Relaxed structures from a DFT study of the Σ3 (331)/(5 5 11)[1-10] asymmetric tilt grain boundary in fcc Rh

They can include metastable forms and reference structures, such as a clean host or a free molecule. Learned potentials proposed many of the starting structures, and made any amorphous part.

One form of the boundary (Rh100), relaxed in r2SCAN:
100
Lattice="2.6874 0 0 -1.3437 17.5714 0.0061 0 2.6186 29.3852" pbc="T T T"
Rh -0.672 14.653 0.045
Rh 0.672 5.08 0.834
Rh -0.672 10.949 0.891
Rh 0.672 16.796 0.899
Rh 0.672 1.363 1.718
Rh 2.016 7.242 1.723
Rh 0.672 13.114 1.773
Rh 2.016 3.526 2.552
Rh 0.672 9.411 2.613
Rh -0.672 15.272 2.679
Rh 0.672 5.676 3.428
Rh -0.672 11.597 3.507
Rh 0.672 17.395 3.549
Rh 0.672 1.956 4.286
Rh 2.016 7.835 4.316
Rh 0.672 13.785 4.419
Rh 2.016 4.088 5.152
Rh 0.672 10 5.203
Rh -0.672 16.031 5.444
Rh 0.672 6.223 6.026
Rh -0.672 12.165 6.091
Rh 2.016 1.609 6.497
Rh 2.016 8.362 6.906
Rh 0.672 14.337 7.001
Rh 0.672 3.803 7.423
Rh 0.672 10.506 7.788
Rh 0.672 16.892 7.802
Rh 2.016 5.973 8.308
Rh -0.672 12.654 8.664
Rh 0.672 1.51 8.801
Rh 0.672 8.153 9.194
Rh 0.672 14.772 9.532
Rh 2.016 3.694 9.735
Rh -0.672 10.316 10.08
Rh -0.672 16.901 10.248
Rh 0.672 5.867 10.616
Rh 0.672 12.471 10.959
Rh 2.016 1.471 11.178
Rh 2.016 8.033 11.496
Rh -0.672 14.638 11.804
Rh 0.672 3.621 12.078
Rh 0.672 10.197 12.379
Rh 0.672 16.797 12.624
Rh 2.016 5.775 12.946
Rh -0.672 12.36 13.259
Rh 0.672 1.369 13.522
Rh 0.672 7.935 13.813
Rh 0.672 14.526 14.111
Rh 2.016 3.519 14.418
Rh -0.672 10.1 14.692
Rh -0.672 16.681 14.966
Rh 0.672 5.674 15.273
Rh 0.672 12.265 15.571
Rh 0.672 18.831 15.862
Rh 2.016 7.84 16.125
Rh -0.672 14.425 16.438
Rh 0.672 3.403 16.76
Rh 0.672 10.004 17.006
Rh 0.672 16.579 17.306
Rh 2.016 5.562 17.58
Rh -0.672 12.168 17.888
Rh -0.672 18.729 18.206
Rh 0.672 7.729 18.426
Rh 0.672 14.334 18.768
Rh 2.016 3.299 19.136
Rh 2.016 9.885 19.305
Rh -0.672 16.507 19.649
Rh 0.672 5.429 19.852
Rh 0.672 12.048 20.191
Rh 0.672 18.69 20.583
Rh 2.016 7.546 20.72
Rh -0.672 14.228 21.076
Rh 0.672 3.309 21.582
Rh 0.672 9.694 21.597
Rh 0.672 16.397 21.961
Rh 0.672 5.863 22.383
Rh -0.672 11.839 22.479
Rh -0.672 18.591 22.887
Rh 2.016 8.035 23.294
Rh 0.672 13.977 23.359
Rh 2.016 4.169 23.94
Rh 0.672 10.2 24.181
Rh -0.672 16.113 24.232
Rh 0.672 6.415 24.966
Rh -0.672 12.366 25.068
Rh 0.672 18.245 25.099
Rh 0.672 2.805 25.835
Rh 2.016 8.604 25.877
Rh 0.672 14.525 25.956
Rh 2.016 4.928 26.705
Rh 0.672 10.79 26.771
Rh -0.672 16.674 26.832
Rh 0.672 7.086 27.612
Rh -0.672 12.959 27.662
Rh 0.672 18.837 27.666
Rh 0.672 3.404 28.485
Rh 2.016 9.252 28.493
Rh 0.672 15.12 28.55
Rh 2.016 5.548 29.339
Rh 0.672 11.404 29.385

One form of the boundary (Rh98), relaxed in r2SCAN:
98
Lattice="2.6874 0 0 -1.3437 17.5714 0.0065 -1.3437 -5.4297 28.5835" pbc="T T T"
Rh 1.344 9.867 0.417
Rh 0 15.72 0.411
Rh 0 4.006 0.475
Rh 0 0.314 1.307
Rh 1.344 6.159 1.344
Rh 0 12.017 1.273
Rh 1.344 14.16 2.141
Rh 1.344 2.475 2.215
Rh 0 8.335 2.182
Rh 1.344 10.488 3.036
Rh 0 16.306 3.004
Rh 0 4.626 3.107
Rh 0 0.899 3.896
Rh 1.344 6.828 3.937
Rh 0 12.618 3.898
Rh 0 9.002 4.798
Rh -1.344 14.727 4.753
Rh 1.344 3.094 4.898
Rh 1.344 -0.752 5.58
Rh 0 5.376 5.698
Rh 1.344 11.162 5.678
Rh 0 1.227 6.457
Rh 1.344 7.545 6.577
Rh 0 13.326 6.563
Rh 0 3.402 7.336
Rh 0 9.685 7.456
Rh -1.344 15.499 7.451
Rh 1.344 5.423 8.103
Rh -1.344 11.83 8.329
Rh 1.344 0.176 8.39
Rh 0 7.508 8.959
Rh 0 13.984 9.203
Rh 1.344 2.891 9.477
Rh 1.344 9.619 9.818
Rh 0 -1.425 10.074
Rh 0 5.141 10.374
Rh 0 11.754 10.683
Rh 1.344 0.738 10.936
Rh 1.344 7.308 11.246
Rh -1.344 13.896 11.547
Rh 0 2.883 11.809
Rh 0 9.47 12.121
Rh 1.344 -1.522 12.401
Rh 1.344 5.041 12.691
Rh -1.344 11.627 13.004
Rh 0 0.634 13.262
Rh 0 7.202 13.567
Rh 0 13.782 13.867
Rh 1.344 2.793 14.143
Rh -1.344 9.359 14.442
Rh 0 -1.63 14.719
Rh 0 4.95 15.019
Rh 0 11.518 15.324
Rh 1.344 0.526 15.581
Rh -1.344 7.111 15.895
Rh -1.344 13.674 16.185
Rh 0 2.682 16.464
Rh 0 9.27 16.776
Rh 1.344 -1.744 17.039
Rh -1.344 4.844 17.34
Rh -1.344 11.414 17.65
Rh 0 0.398 17.903
Rh 0 7.011 18.211
Rh 0 13.577 18.512
Rh -1.344 2.533 18.767
Rh -1.344 9.261 19.109
Rh 0 -1.832 19.382
Rh 0 4.645 19.627
Rh -1.344 11.976 20.195
Rh 1.344 0.322 20.256
Rh -1.344 6.729 20.483
Rh 1.344 -3.347 21.135
Rh 0 2.467 21.129
Rh 0 8.751 21.25
Rh 0 -1.174 22.023
Rh -1.344 4.607 22.008
Rh 0 10.925 22.128
Rh -1.344 0.99 22.907
Rh 0 6.776 22.887
Rh -1.344 12.904 23.005
Rh -1.344 9.058 23.687
Rh 1.344 -2.574 23.832
Rh 0 3.15 23.788
Rh -1.344 5.324 24.648
Rh 0 -0.465 24.688
Rh 0 11.253 24.69
Rh -1.344 1.665 25.549
Rh 0 7.526 25.479
Rh 0 -4.154 25.581
Rh -1.344 -2.007 26.445
Rh 0 3.817 26.404
Rh -1.344 9.677 26.37
Rh -1.344 5.994 27.241
Rh 0 0.135 27.313
Rh 0 11.838 27.279
Rh 0 8.146 28.111
Rh 0 -3.568 28.174
Rh -1.344 2.285 28.169
